Relaxed structures: I41/a BaMoO4(001) on P213 ZrOS(100)

1 cell of BaMoO4(001) on 1 of ZrOS(100), with [100] along [010]; the film is strained by +2.1% and +2.1% in the plane and −3.1% along its normal. The learned potential PET-MAD placed the film on the substrate, for up to three pairs of terminations. DFT then relaxed up to 6 Å on each side of the interface, with the rest of the substrate held and the rest of the film rigid, and the same atoms of each slab alone.

The interface (6 Ba, 6 Mo, 38 O, 14 S and 14 Zr atoms), relaxed in r2SCAN+rVV10:
78
Lattice="5.708 0 0 0 5.708 0 0 0 50.4" pbc="T T F"
S 2.578 2.355 6.53
O 5.412 3.293 6.688
Zr 1.189 4.28 7.373
Zr 4.662 1.896 7.921
O 0.548 0.471 8.192
S 3.433 5.222 8.444
O 3.439 2.306 9.542
S 0.511 3.268 9.532
Zr 1.829 0.99 9.827
Zr 3.849 3.899 10.804
O 2.299 5.192 11.208
S 5.26 0.463 11.282
S 2.381 2.381 12.25
O 5.168 3.394 12.317
Zr 1.022 4.686 12.8
Zr 4.686 1.832 13.609
O 0.54 0.54 14.091
S 3.327 5.235 14.158
S 0.473 3.327 15.104
O 3.394 2.314 15.171
Zr 1.832 1.022 15.654
Zr 3.876 3.876 16.463
O 2.314 5.168 16.945
S 5.235 0.473 17.012
S 2.381 2.381 17.958
O 5.168 3.394 18.025
Zr 1.022 4.686 18.508
Zr 4.686 1.832 19.317
O 0.54 0.54 19.799
S 3.327 5.235 19.866
S 0.463 3.321 20.815
O 3.404 2.326 20.903
Zr 1.841 1.031 21.337
Zr 3.876 3.873 22.224
S 5.228 0.429 22.624
O 2.27 5.159 22.62
S 2.333 2.382 23.674
O 5.213 3.36 23.803
Zr 1.037 4.765 24.26
Zr 4.607 1.641 24.819
O 0.468 0.655 25.447
S 3.363 5.17 25.434
O 0.584 3.885 26.44
O 3.886 2.402 26.7
Ba 1.916 0.838 27.623
Mo 4.959 3.593 27.569
O 4.353 5.022 28.426
O 0.002 2.546 28.771
O 2.86 2.457 29.666
O 1.376 4.994 29.758
Ba 4.912 0.79 30.683
Mo 2.082 3.668 30.702
O 0.844 2.868 31.691
O 3.354 4.408 31.691
O 0.843 0.012 32.766
O 3.356 1.551 32.764
Mo 2.102 0.779 33.757
Ba 4.955 3.635 33.755
O 1.331 2.035 34.749
O 2.872 5.229 34.748
O 4.183 2.036 35.82
O 0.018 5.229 35.825
Mo 4.954 0.781 36.814
Ba 2.101 3.635 36.816
O 3.698 0.014 37.808
O 0.5 1.554 37.808
O 3.697 2.866 38.882
O 0.502 4.405 38.88
Ba 2.099 0.781 39.874
Mo 4.954 3.635 39.872
O 0.006 2.356 40.848
O 4.193 4.913 40.848
O 1.269 4.939 41.949
O 2.93 2.328 41.951
Ba 4.952 0.78 42.93
Mo 2.099 3.633 42.871
O 0.897 2.822 43.857
O 3.296 4.447 43.859

The strained slab of I41/a BaMoO4(001) alone (6 Ba, 6 Mo and 24 O atoms), relaxed in r2SCAN+rVV10:
36
Lattice="5.708 0 0 0 5.708 0 0 0 30.24" pbc="T T F"
O 3.754 2.812 6.547
O 0.448 4.434 6.546
Ba 2.109 0.763 7.479
Mo 4.96 3.618 7.533
O 0.084 2.308 8.448
O 4.134 4.919 8.463
O 2.872 2.341 9.559
O 1.349 4.894 9.556
Ba 4.965 0.766 10.532
Mo 2.111 3.619 10.535
O 0.855 2.85 11.526
O 3.365 4.391 11.526
O 3.368 1.534 12.599
O 0.854 5.703 12.6
Mo 2.113 0.762 13.592
Ba 4.966 3.618 13.59
O 1.342 2.018 14.584
O 2.883 5.211 14.583
O 4.194 2.018 15.655
O 0.029 5.212 15.66
Mo 4.966 0.764 16.648
Ba 2.112 3.618 16.651
O 0.511 1.537 17.643
O 3.709 5.704 17.643
O 3.708 2.849 18.717
O 0.514 4.388 18.715
Ba 2.11 0.763 19.709
Mo 4.966 3.618 19.707
O 0.017 2.338 20.683
O 4.204 4.895 20.683
O 2.942 2.31 21.786
O 1.28 4.921 21.784
Mo 2.11 3.616 22.706
Ba 4.963 0.762 22.765
O 0.909 2.804 23.692
O 3.308 4.43 23.694

The interface (6 Ba, 6 Mo, 38 O, 14 S and 14 Zr atoms), relaxed in r2SCAN+rVV10:
78
Lattice="5.708 0 0 0 5.708 0 0 0 50.4" pbc="T T F"
O 0.837 0.576 6.555
Zr 4.854 1.415 6.723
S 3.427 5.129 6.653
O 3.295 2.33 7.704
S 0.43 3.29 7.66
Zr 1.885 0.961 8.194
Zr 3.895 3.849 8.968
S 5.213 0.503 9.418
O 2.337 5.128 9.493
S 2.393 2.365 10.514
O 5.17 3.416 10.563
Zr 1.05 4.66 11.031
Zr 4.686 1.832 11.82
O 0.54 0.54 12.302
S 3.327 5.235 12.369
S 0.473 3.327 13.315
O 3.394 2.314 13.382
Zr 1.832 1.022 13.864
Zr 3.876 3.876 14.674
S 5.235 0.473 15.223
O 2.314 5.168 15.156
S 2.381 2.381 16.169
O 5.168 3.394 16.236
Zr 1.022 4.686 16.718
Zr 4.686 1.832 17.528
O 0.54 0.54 18.01
S 3.327 5.235 18.077
S 0.473 3.327 19.023
O 3.394 2.314 19.09
Zr 1.832 1.022 19.572
Zr 3.897 3.874 20.388
O 2.315 5.147 20.832
S 5.233 0.476 20.919
S 2.385 2.367 21.901
O 5.18 3.397 21.969
Zr 1.039 4.688 22.403
Zr 4.661 1.865 23.277
O 0.459 0.529 23.69
S 3.315 5.202 23.742
S 0.666 3.374 24.753
O 3.526 2.186 24.934
Zr 1.902 1.07 25.013
O 0.287 1.124 26.633
O 2.641 0.108 26.866
Ba 4.217 3.616 26.946
Mo 1.288 0.57 27.992
O 0.228 5.033 28.683
O 1.652 2.055 28.846
O 2.831 5.364 29.603
O 4.446 2.072 29.703
Mo 3.657 0.839 30.678
Ba 0.819 3.632 30.767
O 4.902 0.044 31.684
O 2.392 1.585 31.684
O 4.902 2.897 32.758
O 2.389 4.436 32.757
Ba 0.79 0.812 33.748
Mo 3.644 3.664 33.75
O 2.874 2.405 34.741
O 4.415 4.92 34.742
O 0.02 2.406 35.818
O 1.562 4.921 35.813
Ba 3.644 0.812 36.809
Mo 0.791 3.666 36.807
O 2.047 2.898 37.801
O 5.246 4.439 37.801
O 2.049 0.043 38.875
O 5.243 1.582 38.873
Mo 0.791 0.812 39.865
Ba 3.647 3.666 39.867
O 1.552 2.089 40.841
O 0.032 5.241 40.841
O 4.476 2.115 41.942
O 2.815 5.212 41.944
Mo 3.647 0.81 42.864
Ba 0.793 3.664 42.923
O 2.449 1.624 43.852
O 4.848 5.706 43.85

The interface (6 Ba, 6 Mo, 38 O, 14 S and 14 Zr atoms), relaxed in r2SCAN+rVV10:
78
Lattice="5.708 0 0 0 5.708 0 0 0 51.84" pbc="T T F"
S 5.55 0.614 6.733
O 5.296 3.346 7.751
Zr 0.767 4.808 8.284
Zr 4.797 1.88 8.911
S 3.228 5.301 9.264
O 0.475 0.588 9.64
O 3.336 2.386 10.383
S 0.463 3.357 10.544
Zr 1.879 1.055 11.036
Zr 3.884 3.859 11.777
O 2.33 5.158 12.26
S 5.209 0.477 12.377
S 2.381 2.381 13.293
O 5.168 3.394 13.36
Zr 1.022 4.686 13.843
Zr 4.686 1.832 14.652
O 0.54 0.54 15.134
S 3.327 5.235 15.201
S 0.473 3.327 16.147
O 3.394 2.314 16.214
Zr 1.832 1.022 16.697
Zr 3.876 3.876 17.506
O 2.314 5.168 17.988
S 5.235 0.473 18.055
S 2.381 2.381 19.001
O 5.168 3.394 19.068
Zr 1.022 4.686 19.551
Zr 4.686 1.832 20.36
O 0.54 0.54 20.842
S 3.327 5.235 20.909
O 3.375 2.313 21.902
S 0.479 3.328 21.868
Zr 1.831 1.016 22.42
Zr 3.842 3.871 23.187
S 5.217 0.475 23.689
O 2.363 5.201 23.768
S 2.418 2.363 24.759
O 5.101 3.447 24.758
Zr 0.954 4.637 25.193
Zr 4.905 1.809 26.051
O 0.527 0.383 26.454
S 0.72 3.302 27.43
O 3.934 1.946 27.76
O 3.546 4.839 27.767
Mo 4.213 3.619 28.803
Ba 1.599 0.693 28.874
O 2.912 3.076 29.879
O 5.359 4.439 29.884
O 5.484 1.609 30.842
O 2.94 0.143 31.062
Mo 4.281 0.891 31.941
Ba 1.379 3.721 31.933
O 3.558 2.173 32.93
O 5.099 5.371 32.93
O 0.703 2.174 34.005
O 2.242 5.369 34.003
Mo 1.47 0.915 34.997
Ba 4.326 3.77 34.995
O 0.212 0.145 35.987
O 2.726 1.686 35.988
O 0.212 2.999 37.065
O 2.727 4.542 37.059
Ba 4.326 0.916 38.055
Mo 1.472 3.771 38.053
O 2.245 2.517 39.047
O 0.705 5.027 39.047
O 5.096 2.515 40.12
O 3.557 5.028 40.121
Ba 1.472 0.918 41.113
Mo 4.326 3.771 41.111
O 3.047 3.011 42.087
O 5.604 4.532 42.087
O 3.018 0.087 43.19
O 5.63 1.748 43.188
Mo 4.324 0.918 44.11
Ba 1.471 3.773 44.169
O 3.513 2.12 45.096
O 5.138 5.429 45.098
